Relaxed structures from a DFT study of Al in place of Hf at the 180° domain wall on (010) in polar orthorhombic (Pca21) HfO2

They can include metastable forms and reference structures, such as a clean host or a free molecule. Learned potentials proposed many of the starting structures, and made any amorphous part.

The defect with the wall at one place (AlHf71O144, charge -1), relaxed in r2SCAN+rVV10:
216
Lattice="5.0433 5.2312 0 -5.0433 5.2312 0 -0.0006 0.0002 45.3435" pbc="T T T"
O 1.288 3.759 0.002
O -1.234 4.092 0.003
O 3.809 4.092 0.003
O 1.287 8.991 0.002
Hf 0.073 2.529 1.194
Hf -2.449 5.322 1.195
Hf 2.594 5.322 1.195
Hf 0.073 7.76 1.194
O 1.793 1.889 2.23
O -0.729 5.962 2.23
O 4.315 5.962 2.231
O 1.793 7.12 2.23
O -0.792 3.372 2.822
O -3.313 4.478 2.822
O 1.73 4.478 2.822
O -0.792 8.603 2.822
Hf -2.527 2.767 3.869
Hf 2.516 2.767 3.869
Hf -0.006 5.083 3.869
Hf -0.006 10.314 3.869
O -1.256 1.42 4.87
O -3.778 6.43 4.87
O 1.266 6.43 4.87
O -1.256 6.651 4.87
O 1.269 3.82 5.236
O -1.253 4.03 5.236
O 3.791 4.03 5.236
O 1.269 9.051 5.236
Hf 0.001 2.457 6.227
Hf -2.521 5.392 6.227
Hf 2.523 5.392 6.227
Hf 0.001 7.688 6.227
O 1.808 1.916 7.222
O -0.713 5.933 7.222
O 4.33 5.933 7.222
O 1.808 7.147 7.222
O -0.718 3.316 7.916
O -3.24 4.533 7.916
O 1.804 4.533 7.916
O -0.718 8.547 7.916
Hf -2.531 2.777 8.913
Hf 2.512 2.777 8.913
Hf -0.009 5.071 8.913
Hf -0.009 10.302 8.913
O -1.269 1.412 9.903
O -3.791 6.436 9.903
O 1.252 6.436 9.903
O -1.269 6.643 9.903
O 1.248 3.812 10.269
O -1.273 4.036 10.269
O 3.77 4.036 10.269
O 1.248 9.043 10.269
Hf -0.03 2.468 11.271
Hf -2.551 5.38 11.271
Hf 2.492 5.38 11.271
Hf -0.03 7.699 11.271
O 1.702 1.86 12.315
O -0.82 5.986 12.315
O 4.224 5.986 12.315
O 1.702 7.092 12.315
O -0.768 3.342 12.909
O -3.29 4.504 12.908
O 1.753 4.504 12.908
O -0.768 8.573 12.909
Hf -2.494 2.707 13.946
Hf 2.55 2.706 13.946
Hf 0.028 5.14 13.945
Hf 0.028 10.371 13.945
O -1.284 1.473 15.136
O -3.805 6.373 15.135
O 1.238 6.373 15.135
O -1.284 6.705 15.136
O 1.197 3.676 15.151
O -1.325 4.17 15.151
O 3.719 4.17 15.151
O 1.197 8.908 15.151
Hf -0.135 2.707 16.388
Hf -2.657 5.139 16.388
Hf 2.387 5.139 16.387
Hf -0.135 7.939 16.388
O -1.853 3.346 17.393
O 3.19 3.346 17.394
O 0.668 4.501 17.393
O 0.668 9.732 17.394
O 0.763 1.842 17.967
O -1.758 6.005 17.967
O 3.285 6.005 17.967
O 0.763 7.073 17.968
Hf -0.051 0.148 19.058
Hf -0.049 5.38 19.057
Hf -2.571 7.698 19.058
Hf 2.472 7.697 19.058
O 1.18 3.806 20.024
O -1.342 4.038 20.024
O 3.702 4.04 20.026
O 1.18 9.037 20.027
O -1.318 1.41 20.391
O -3.839 6.435 20.391
O 1.204 6.437 20.392
O -1.318 6.639 20.392
Hf -0.071 2.781 21.418
Hf -2.591 5.064 21.411
Hf 2.448 5.067 21.418
Hf -0.071 8.007 21.416
O -1.892 3.304 22.376
O 3.148 3.303 22.368
O 0.623 4.546 22.37
O 0.637 9.766 22.38
O 0.659 1.907 23.072
O -1.871 5.931 23.075
O 3.174 5.939 23.076
O 0.647 7.149 23.083
Hf -0.052 0.17 24.095
Hf -0.068 5.391 24.112
Hf -2.565 7.672 24.1
Hf 2.46 7.69 24.11
O 1.183 3.817 25.018
O -1.344 4.016 25.047
O 3.715 4.01 25.012
O 1.179 9.065 25.083
O -1.304 1.393 25.425
O -3.831 6.45 25.442
O 1.211 6.448 25.433
O -1.308 6.621 25.443
Hf 2.459 5.044 26.388
Hf -0.043 2.759 26.459
Hf -2.611 5.061 26.479
Hf -0.066 8.034 26.479
O 3.103 3.259 27.334
O -1.883 3.292 27.364
O 0.643 4.518 27.361
O 0.573 9.796 27.479
O -1.794 5.904 28.103
O 3.156 5.894 28.06
O 0.708 7.16 28.11
O 0.608 1.839 28.16
Al 4.76 5.481 28.858
Hf 0.081 5.411 29.096
Hf -2.505 7.62 29.106
Hf 2.58 7.688 29.11
O -1.099 9.284 29.92
O 1.366 3.878 29.999
O -1.151 3.992 30.017
O -3.623 3.779 30.124
O -1.124 1.344 30.338
O -1.153 6.617 30.421
O 1.362 6.446 30.451
O -3.647 6.55 30.552
Hf -2.477 5.064 31.347
Hf 2.669 5.059 31.328
Hf 0.095 8.047 31.346
Hf 0.105 2.773 31.361
O -1.751 8.539 32.329
O -1.729 3.297 32.375
O -4.277 4.548 32.403
O 0.805 4.534 32.363
O 0.733 1.956 33.139
O -1.777 5.915 33.096
O 3.289 5.921 33.076
O 0.751 7.171 33.091
Hf 0.063 5.4 34.017
Hf -2.459 7.681 34.031
Hf 2.584 7.68 34.034
Hf 0.065 0.184 34.062
O 1.335 3.843 35.048
O -1.187 4.012 35.045
O 3.849 4.01 35.035
O 1.335 9.072 35.051
O -1.218 1.398 35.449
O 1.304 6.447 35.437
O -1.215 6.633 35.441
O -3.728 6.46 35.46
Hf 0.06 2.789 36.379
Hf -2.457 5.067 36.381
Hf 2.576 5.067 36.379
Hf 0.058 8.012 36.377
O -1.76 3.321 37.408
O -4.285 4.534 37.404
O 0.759 4.533 37.408
O -1.762 8.551 37.404
O 0.725 1.931 38.114
O -1.793 5.926 38.111
O 3.247 5.924 38.112
O 0.729 7.158 38.107
Hf 0.022 0.166 39.065
Hf 0.023 5.398 39.069
Hf -2.5 7.688 39.066
Hf 2.545 7.687 39.067
O 1.291 3.824 40.092
O -1.231 4.03 40.093
O 3.812 4.03 40.091
O 1.291 9.054 40.091
O -1.255 1.426 40.459
O -3.776 6.427 40.458
O 1.267 6.428 40.458
O -1.255 6.658 40.458
Hf 0.031 2.769 41.425
Hf -2.491 5.084 41.425
Hf 2.553 5.084 41.425
Hf 0.031 8.001 41.425
O -1.681 3.393 42.519
O -4.203 4.46 42.518
O 0.84 4.46 42.519
O -1.681 8.624 42.518
O 0.734 1.885 43.089
O -1.788 5.968 43.089
O 3.255 5.967 43.089
O 0.734 7.116 43.089
Hf -0.075 0.091 44.095
Hf -0.075 5.322 44.095
Hf -2.597 7.761 44.095
Hf 2.446 7.761 44.094
O -1.273 1.556 45.332
O -3.795 6.296 45.332
O 1.249 6.296 45.332
O -1.273 6.787 45.332

The defect with the wall at one place (AlHf71O144, charge -1), relaxed in r2SCAN+rVV10:
216
Lattice="5.0433 5.2312 0 -5.0433 5.2312 0 -0.0006 0.0002 45.3435" pbc="T T T"
O -1.243 1.555 0.015
O 1.238 3.758 0
O -1.284 4.09 -0.001
O 3.759 4.09 -0.001
O -3.765 6.293 0.015
O 1.279 6.293 0.015
O -1.243 6.786 0.015
O 1.238 8.989 0
Hf 0.089 2.524 1.252
Hf -2.433 5.324 1.251
Hf 2.61 5.324 1.252
Hf 0.089 7.755 1.252
O 1.807 1.885 2.258
O -0.715 5.961 2.257
O 4.328 5.962 2.258
O 1.807 7.117 2.257
O -0.81 3.39 2.832
O -3.331 4.458 2.831
O 1.711 4.458 2.831
O -0.81 8.62 2.831
Hf -2.519 2.766 3.922
Hf 2.525 2.765 3.922
Hf 0.002 5.083 3.921
Hf 0.004 10.314 3.922
O -1.227 1.425 4.892
O -3.749 6.423 4.891
O 1.295 6.425 4.888
O -1.226 6.656 4.889
O 1.271 3.824 5.256
O -1.25 4.026 5.256
O 3.792 4.028 5.255
O 1.271 9.052 5.256
Hf 0.024 2.455 6.281
Hf -2.495 5.396 6.283
Hf 2.544 5.398 6.275
Hf 0.024 7.682 6.282
O 1.848 1.929 7.233
O -0.67 5.917 7.234
O 4.359 5.928 7.244
O 1.845 7.159 7.24
O -0.694 3.314 7.948
O -3.221 4.524 7.941
O 1.824 4.532 7.94
O -0.706 8.556 7.937
Hf -2.508 2.773 8.975
Hf 2.518 2.791 8.965
Hf 0.021 5.072 8.976
Hf 0.005 10.293 8.959
O -1.227 1.397 9.947
O 1.297 6.447 9.912
O -3.762 6.453 9.876
O -1.23 6.645 9.883
O 1.26 3.842 10.308
O -1.258 4.015 10.298
O 3.784 4.013 10.306
O 1.257 9.07 10.29
Hf 0.019 2.429 11.344
Hf -2.506 5.42 11.252
Hf 2.564 5.401 11.344
Hf -0.004 7.704 11.323
O 1.893 1.972 12.198
O -0.69 5.945 12.226
O 1.836 7.171 12.229
O -0.62 0.667 12.343
O -3.201 4.569 12.925
O -0.755 3.303 12.975
O 1.747 4.558 12.968
O -0.654 8.624 13.025
Al 0.237 10.213 13.721
Hf -2.628 2.775 13.974
Hf 2.457 2.843 13.971
Hf -0.129 5.052 13.961
O 1.052 1.18 14.784
O 1.103 6.471 14.882
O -1.413 6.584 14.864
O 3.575 6.683 14.988
O 1.076 9.12 15.203
O 1.105 3.846 15.286
O -1.41 4.016 15.316
O 3.598 3.911 15.419
Hf -0.143 2.415 16.21
Hf -2.717 5.404 16.192
Hf 2.429 5.399 16.211
Hf -0.152 7.689 16.226
O 1.704 1.923 17.194
O -0.852 5.928 17.228
O 1.683 7.166 17.239
O 4.23 5.914 17.267
O -3.336 4.542 17.941
O -0.798 3.291 17.956
O 1.73 4.548 17.961
O -0.78 8.506 18.005
Hf -2.631 2.783 18.898
Hf 2.412 2.781 18.895
Hf -0.11 5.063 18.881
Hf -0.112 10.278 18.926
O 1.147 1.222 19.899
O 1.14 6.451 19.91
O -1.382 6.62 19.913
O 3.661 6.621 19.916
O 1.168 3.829 20.306
O -1.352 4.016 20.302
O 3.681 4.003 20.325
O 1.171 9.064 20.314
Hf -0.106 2.45 21.241
Hf -2.623 5.396 21.243
Hf 2.409 5.396 21.245
Hf -0.108 7.673 21.244
O 1.714 1.912 22.268
O -0.807 5.929 22.272
O 4.238 5.929 22.269
O 1.712 7.142 22.273
O -0.777 3.304 22.972
O -3.294 4.539 22.976
O 1.745 4.536 22.976
O -0.772 8.532 22.978
Hf -2.592 2.776 23.932
Hf 2.452 2.774 23.931
Hf -0.07 5.065 23.934
Hf -0.07 10.297 23.93
O -1.338 1.409 24.955
O -3.86 6.433 24.956
O 1.183 6.433 24.957
O -1.338 6.639 24.957
O 1.207 3.805 25.322
O -1.314 4.035 25.322
O 3.729 4.036 25.322
O 1.208 9.037 25.323
Hf -0.078 2.462 26.289
Hf -2.6 5.379 26.289
Hf 2.444 5.379 26.289
Hf -0.078 7.694 26.29
O 1.635 1.839 27.382
O -0.887 6.002 27.382
O 4.156 6.002 27.382
O 1.635 7.071 27.382
O -0.781 3.346 27.953
O -3.303 4.496 27.954
O 1.741 4.495 27.953
O -0.781 8.578 27.953
Hf -2.494 2.702 28.959
Hf 2.549 2.702 28.959
Hf 0.028 5.14 28.959
Hf 0.028 10.372 28.959
O -1.334 1.472 30.209
O 1.225 3.676 30.196
O -1.296 4.167 30.196
O 3.747 4.167 30.196
O -3.856 6.371 30.21
O 1.187 6.371 30.21
O -1.334 6.703 30.21
O 1.225 8.907 30.196
Hf -0.12 2.703 31.402
Hf -2.642 5.141 31.402
Hf 2.402 5.141 31.402
Hf -0.12 7.934 31.402
O -1.84 3.342 32.438
O 3.203 3.342 32.438
O 0.681 4.501 32.438
O 0.681 9.732 32.438
O 0.745 1.859 33.029
O -1.777 5.985 33.029
O 3.266 5.985 33.029
O 0.745 7.09 33.029
Hf -0.041 0.149 34.077
Hf -0.041 5.38 34.077
Hf -2.563 7.696 34.077
Hf 2.48 7.696 34.077
O 1.209 3.812 35.077
O -1.313 4.033 35.077
O 3.73 4.033 35.077
O 1.209 9.043 35.077
O -1.316 1.412 35.443
O -3.837 6.433 35.443
O 1.206 6.433 35.443
O -1.316 6.643 35.443
Hf -0.048 2.775 36.434
Hf -2.57 5.071 36.434
Hf 2.474 5.071 36.434
Hf -0.048 8.006 36.434
O -1.855 3.316 37.429
O 3.188 3.316 37.429
O 0.666 4.53 37.429
O 0.666 9.761 37.429
O 0.671 1.916 38.123
O -1.851 5.93 38.123
O 3.193 5.93 38.123
O 0.671 7.147 38.123
Hf -0.037 0.161 39.12
Hf -0.038 5.392 39.12
Hf -2.559 7.686 39.12
Hf 2.484 7.686 39.12
O 1.222 3.82 40.11
O -1.3 4.027 40.11
O 3.744 4.027 40.11
O 1.222 9.051 40.11
O -1.295 1.42 40.476
O -3.817 6.427 40.476
O 1.227 6.427 40.476
O -1.295 6.651 40.476
Hf -0.017 2.764 41.478
Hf -2.539 5.083 41.478
Hf 2.505 5.083 41.478
Hf -0.017 7.995 41.478
O -1.749 3.371 42.522
O -4.271 4.477 42.522
O 0.773 4.477 42.522
O -1.749 8.603 42.522
O 0.722 1.89 43.116
O -1.8 5.959 43.115
O 3.243 5.959 43.116
O 0.722 7.121 43.116
Hf -0.075 0.092 44.153
Hf -0.075 5.323 44.153
Hf -2.596 7.756 44.153
Hf 2.447 7.756 44.153

The defect with the wall at one place (AlHf71O144, charge -1), relaxed in r2SCAN+rVV10:
216
Lattice="5.0433 5.2312 0 -5.0433 5.2312 0 -0.0006 0.0002 45.3435" pbc="T T T"
O 1.261 3.761 -0.003
O -1.26 4.09 -0.003
O 3.783 4.09 -0.003
O 1.261 8.992 -0.003
Hf 0.069 2.529 1.212
Hf -2.453 5.322 1.213
Hf 2.591 5.322 1.213
Hf 0.069 7.76 1.212
O 1.787 1.888 2.236
O -0.734 5.963 2.236
O 4.309 5.963 2.236
O 1.787 7.12 2.236
O -0.813 3.379 2.82
O -3.335 4.472 2.821
O 1.708 4.472 2.821
O -0.813 8.611 2.82
Hf -2.54 2.767 3.885
Hf 2.503 2.767 3.885
Hf -0.018 5.083 3.885
Hf -0.018 10.314 3.885
O -1.263 1.422 4.873
O -3.784 6.428 4.873
O 1.259 6.428 4.873
O -1.263 6.653 4.873
O 1.251 3.82 5.238
O -1.27 4.03 5.238
O 3.773 4.03 5.238
O 1.251 9.051 5.238
Hf -0.011 2.457 6.243
Hf -2.532 5.393 6.244
Hf 2.511 5.393 6.244
Hf -0.011 7.688 6.243
O 1.798 1.918 7.226
O -0.724 5.931 7.226
O 4.319 5.931 7.226
O 1.798 7.149 7.226
O -0.737 3.318 7.919
O -3.259 4.53 7.919
O 1.785 4.53 7.919
O -0.737 8.55 7.919
Hf -2.548 2.777 8.929
Hf 2.496 2.776 8.929
Hf -0.026 5.072 8.929
Hf -0.026 10.303 8.929
O -1.28 1.413 9.905
O -3.801 6.435 9.906
O 1.242 6.435 9.905
O -1.28 6.645 9.906
O 1.227 3.813 10.272
O -1.295 4.035 10.272
O 3.748 4.035 10.272
O 1.227 9.044 10.272
Hf -0.045 2.468 11.287
Hf -2.567 5.379 11.288
Hf 2.476 5.38 11.287
Hf -0.045 7.699 11.288
O 1.693 1.866 12.316
O -0.829 5.981 12.315
O 4.214 5.981 12.314
O 1.693 7.096 12.315
O -0.793 3.344 12.912
O -3.314 4.504 12.914
O 1.73 4.504 12.913
O -0.792 8.574 12.914
Hf -2.518 2.707 13.963
Hf 2.526 2.707 13.963
Hf 0.004 5.139 13.963
Hf 0.002 10.372 13.963
O -1.282 1.48 15.126
O -3.806 6.366 15.129
O 1.237 6.369 15.13
O -1.284 6.707 15.129
O 1.162 3.672 15.156
O -1.358 4.171 15.157
O 3.685 4.173 15.158
O 1.163 8.905 15.159
Hf -0.161 2.707 16.41
Hf -2.681 5.138 16.404
Hf 2.357 5.137 16.412
Hf -0.16 7.934 16.408
O 3.17 3.349 17.398
O -1.871 3.351 17.407
O 0.644 4.499 17.399
O 0.66 9.716 17.414
O 0.773 1.824 17.957
O -1.756 6.013 17.959
O 3.289 6.02 17.959
O 0.761 7.066 17.968
Hf -0.059 0.154 19.066
Hf -0.074 5.373 19.082
Hf -2.571 7.687 19.071
Hf 2.454 7.707 19.081
O 1.159 3.788 20.009
O -1.37 4.045 20.039
O 3.691 4.039 20.002
O 1.157 9.037 20.076
O -1.319 1.411 20.382
O -3.845 6.432 20.401
O 1.198 6.429 20.389
O -1.32 6.64 20.398
Hf -0.06 2.752 21.443
Hf 2.439 5.049 21.374
Hf -2.633 5.064 21.467
Hf -0.086 8.025 21.465
O 3.095 3.263 22.32
O 0.636 4.512 22.348
O -1.889 3.296 22.351
O 0.568 9.787 22.468
O 3.163 5.9 23.031
O 0.613 1.831 23.133
O -1.79 5.911 23.074
O 0.713 7.15 23.081
Al 4.757 5.476 23.841
Hf 0.073 5.409 24.078
Hf -2.512 7.62 24.088
Hf 2.574 7.687 24.092
O -1.105 9.285 24.902
O 1.359 3.876 24.981
O -1.158 3.993 24.999
O -3.63 3.777 25.106
O -1.13 1.344 25.318
O 1.356 6.444 25.43
O -1.16 6.617 25.4
O -3.655 6.547 25.53
Hf 0.099 2.773 26.344
Hf -2.483 5.063 26.33
Hf 2.663 5.059 26.311
Hf 0.089 8.046 26.33
O 0.799 4.535 27.343
O -1.757 8.538 27.31
O -1.734 3.295 27.355
O -4.283 4.548 27.383
O 0.732 1.955 28.12
O -1.78 5.914 28.077
O 3.287 5.921 28.058
O 0.749 7.17 28.072
Hf 0.064 0.184 29.046
Hf 0.062 5.4 29
Hf -2.46 7.68 29.014
Hf 2.583 7.679 29.017
O 1.333 3.844 30.027
O -1.189 4.01 30.024
O 3.848 4.008 30.014
O 1.333 9.074 30.03
O -1.217 1.396 30.431
O 1.305 6.45 30.419
O -3.727 6.462 30.442
O -1.214 6.631 30.423
Hf 0.06 2.791 31.362
Hf -2.458 5.066 31.363
Hf 2.575 5.065 31.361
Hf 0.058 8.014 31.359
O -1.77 3.314 32.381
O -4.296 4.541 32.377
O 0.749 4.541 32.38
O -1.772 8.544 32.376
O 0.725 1.936 33.1
O -1.792 5.922 33.097
O 3.247 5.92 33.098
O 0.73 7.163 33.093
Hf 0.034 0.172 34.05
Hf 0.035 5.404 34.055
Hf -2.488 7.683 34.052
Hf 2.557 7.681 34.053
O 1.3 3.841 35.051
O -1.222 4.015 35.051
O 3.821 4.014 35.05
O 1.299 9.071 35.05
O -1.24 1.401 35.449
O -3.761 6.453 35.449
O 1.282 6.454 35.449
O -1.239 6.633 35.449
Hf 0.031 2.786 36.397
Hf -2.491 5.068 36.396
Hf 2.553 5.068 36.397
Hf 0.031 8.018 36.397
O -1.791 3.318 37.41
O -4.313 4.537 37.41
O 0.731 4.537 37.41
O -1.791 8.549 37.41
O 0.708 1.927 38.115
O -1.813 5.927 38.115
O 3.23 5.927 38.115
O 0.708 7.159 38.115
Hf 0.004 0.166 39.085
Hf 0.004 5.397 39.084
Hf -2.518 7.688 39.085
Hf 2.526 7.688 39.084
O 1.268 3.824 40.094
O -1.254 4.029 40.094
O 3.789 4.029 40.094
O 1.267 9.056 40.094
O -1.267 1.423 40.462
O -3.789 6.43 40.462
O 1.255 6.43 40.462
O -1.267 6.655 40.462
Hf 0.013 2.769 41.441
Hf -2.509 5.084 41.441
Hf 2.535 5.084 41.441
Hf 0.013 8.001 41.441
O -1.711 3.383 42.514
O -4.232 4.47 42.514
O 0.811 4.47 42.514
O -1.711 8.614 42.514
O 0.724 1.889 43.097
O -1.798 5.963 43.097
O 3.245 5.963 43.097
O 0.724 7.12 43.097
Hf -0.08 0.092 44.114
Hf -0.08 5.323 44.114
Hf -2.601 7.76 44.114
Hf 2.442 7.76 44.114
O -1.269 1.555 45.338
O -3.79 6.297 45.338
O 1.253 6.297 45.338
O -1.269 6.786 45.338

The defect with the wall at one place (AlHf71O144, charge -1), relaxed in r2SCAN+rVV10:
216
Lattice="5.0433 5.2312 0 -5.0433 5.2312 0 -0.0006 0.0002 45.3435" pbc="T T T"
O -1.271 1.555 -0.003
O -3.793 6.296 -0.002
O 1.25 6.296 -0.002
O -1.271 6.787 -0.003
Hf 0.068 2.526 1.22
Hf -2.453 5.325 1.22
Hf 2.59 5.325 1.22
Hf 0.068 7.758 1.22
O 1.79 1.891 2.237
O -0.731 5.961 2.237
O 4.312 5.961 2.237
O 1.791 7.122 2.237
O -0.81 3.383 2.82
O -3.331 4.468 2.821
O 1.712 4.468 2.821
O -0.81 8.614 2.82
Hf -2.529 2.767 3.891
Hf 2.514 2.767 3.891
Hf -0.008 5.084 3.892
Hf -0.008 10.315 3.892
O -1.244 1.423 4.87
O -3.765 6.428 4.87
O 1.278 6.428 4.87
O -1.244 6.654 4.87
O 1.266 3.824 5.238
O -1.256 4.027 5.238
O 3.787 4.027 5.238
O 1.265 9.056 5.239
Hf 0.013 2.454 6.247
Hf -2.508 5.397 6.247
Hf 2.535 5.397 6.247
Hf 0.013 7.685 6.246
O 1.835 1.927 7.216
O -0.686 5.923 7.216
O 4.357 5.924 7.216
O 1.836 7.158 7.216
O -0.701 3.317 7.921
O -3.222 4.533 7.921
O 1.821 4.533 7.921
O -0.701 8.549 7.921
Hf -2.517 2.783 8.933
Hf 2.527 2.783 8.933
Hf 0.005 5.068 8.933
Hf 0.005 10.299 8.933
O -1.241 1.401 9.882
O -3.764 6.449 9.882
O 1.28 6.449 9.882
O -1.242 6.633 9.882
O 1.262 3.837 10.277
O -1.259 4.013 10.278
O 3.784 4.013 10.278
O 1.263 9.069 10.278
Hf 0.011 2.449 11.277
Hf -2.511 5.401 11.277
Hf 2.532 5.401 11.276
Hf 0.01 7.68 11.277
O 1.837 1.928 12.237
O -0.684 5.921 12.236
O 4.357 5.923 12.239
O 1.837 7.159 12.239
O -0.695 3.317 12.946
O -3.214 4.534 12.946
O 1.826 4.534 12.943
O -0.694 8.547 12.945
Hf -2.508 2.777 13.965
Hf 2.534 2.779 13.964
Hf 0.012 5.071 13.963
Hf 0.011 10.304 13.966
O -1.229 1.416 14.925
O -3.755 6.438 14.917
O 1.292 6.436 14.919
O -1.232 6.639 14.915
O 1.262 3.822 15.287
O -1.256 4.027 15.299
O 3.784 4.031 15.292
O 1.263 9.051 15.29
Hf 0.007 2.476 16.326
Hf -2.516 5.387 16.317
Hf 2.522 5.386 16.322
Hf 0.01 7.689 16.317
O 1.778 1.88 17.301
O -0.753 5.96 17.311
O 4.282 5.981 17.326
O 1.77 7.11 17.328
O -3.258 4.467 17.928
O 1.775 4.487 17.922
O -0.73 8.59 17.92
O -0.73 3.337 17.965
Hf -2.469 2.735 19.011
Hf 2.571 2.735 18.986
Hf 0.049 5.147 19.009
Hf 0.065 10.352 18.959
O -3.636 6.314 19.975
O -1.104 6.803 20.034
O 1.401 6.328 20.063
O -1.165 1.53 20.154
O 1.218 3.692 20.221
O -1.324 4.229 20.234
O 3.747 4.218 20.188
O 1.228 8.919 20.282
Hf -0.097 2.701 21.445
Hf -2.738 5.208 21.515
Hf 2.491 5.234 21.487
Hf -0.108 7.878 21.47
O 1.269 1.648 22.504
O -1.63 8.741 22.479
O -1.568 3.559 22.598
O 0.998 4.282 22.61
O -4.167 4.331 22.72
O -1.33 6.219 22.714
O 1.213 6.841 22.697
O 3.758 6.158 22.906
Hf -2.587 7.72 23.916
Hf -0.033 5.294 23.969
Al 4.968 5.254 23.962
Hf 2.539 7.696 24.023
O 3.889 4.167 24.997
O 1.297 3.666 25.121
O -1.247 4.115 25.099
O -3.975 6.236 25.064
O 1.364 8.821 25.22
O 1.129 6.306 25.288
O -1.424 6.703 25.313
O -1.439 1.5 25.487
Hf -2.661 5.098 26.321
Hf 2.514 5.079 26.342
Hf -0.088 2.767 26.388
Hf -0.079 7.972 26.35
O 3.222 3.355 27.369
O 0.719 4.516 27.395
O 0.658 9.755 27.391
O -1.795 3.396 27.451
O 0.741 1.868 27.994
O -1.82 5.969 28.015
O 0.704 7.14 28.038
O 3.208 5.948 28.075
Hf -0.046 0.16 29.042
Hf -0.049 5.389 29.007
Hf -2.55 7.688 29.02
Hf 2.48 7.69 29.035
O 1.223 3.82 30.035
O 3.745 4.02 30.038
O 1.222 9.062 30.043
O -1.295 4.035 30.061
O -1.315 1.413 30.434
O 1.196 6.44 30.423
O -3.838 6.452 30.41
O -1.323 6.646 30.418
Hf -0.042 2.79 31.381
Hf -2.566 5.076 31.381
Hf 2.473 5.07 31.376
Hf -0.044 8.01 31.379
O -1.864 3.32 32.396
O 3.18 3.316 32.389
O 0.663 4.539 32.393
O 0.655 9.772 32.387
O 0.654 1.929 33.099
O -1.866 5.927 33.1
O 3.17 5.923 33.1
O 0.651 7.163 33.103
Hf -0.044 0.172 34.065
Hf -0.042 5.404 34.07
Hf -2.564 7.683 34.067
Hf 2.479 7.682 34.068
O 1.224 3.839 35.059
O -1.297 4.015 35.06
O 3.746 4.014 35.058
O 1.224 9.072 35.057
O -1.309 1.402 35.454
O -3.831 6.452 35.454
O 1.212 6.452 35.457
O -1.31 6.634 35.455
Hf -0.037 2.785 36.411
Hf -2.56 5.069 36.41
Hf 2.485 5.069 36.411
Hf -0.037 8.017 36.41
O -1.856 3.317 37.415
O 3.188 3.317 37.415
O 0.667 4.536 37.416
O 0.666 9.768 37.415
O 0.656 1.927 38.121
O -1.866 5.926 38.121
O 3.178 5.926 38.121
O 0.656 7.159 38.121
Hf -0.043 0.167 39.098
Hf -0.043 5.398 39.097
Hf -2.565 7.686 39.097
Hf 2.478 7.686 39.097
O 1.223 3.825 40.098
O -1.299 4.027 40.098
O 3.745 4.027 40.097
O 1.223 9.057 40.098
O -1.306 1.422 40.467
O -3.827 6.43 40.467
O 1.216 6.43 40.467
O -1.306 6.653 40.467
Hf -0.023 2.768 41.452
Hf -2.545 5.085 41.452
Hf 2.498 5.085 41.452
Hf -0.023 7.999 41.452
O -1.75 3.378 42.512
O -4.272 4.474 42.512
O 0.772 4.474 42.512
O -1.75 8.609 42.512
O 0.703 1.892 43.102
O -1.819 5.959 43.102
O 3.224 5.959 43.102
O 0.703 7.123 43.102
Hf 2.428 2.526 44.125
Hf -0.094 5.325 44.125
Hf 4.95 5.325 44.125
Hf 2.428 7.758 44.125
O 1.241 3.763 45.337
O -1.28 4.089 45.338
O 3.763 4.089 45.338
O 1.241 8.994 45.337
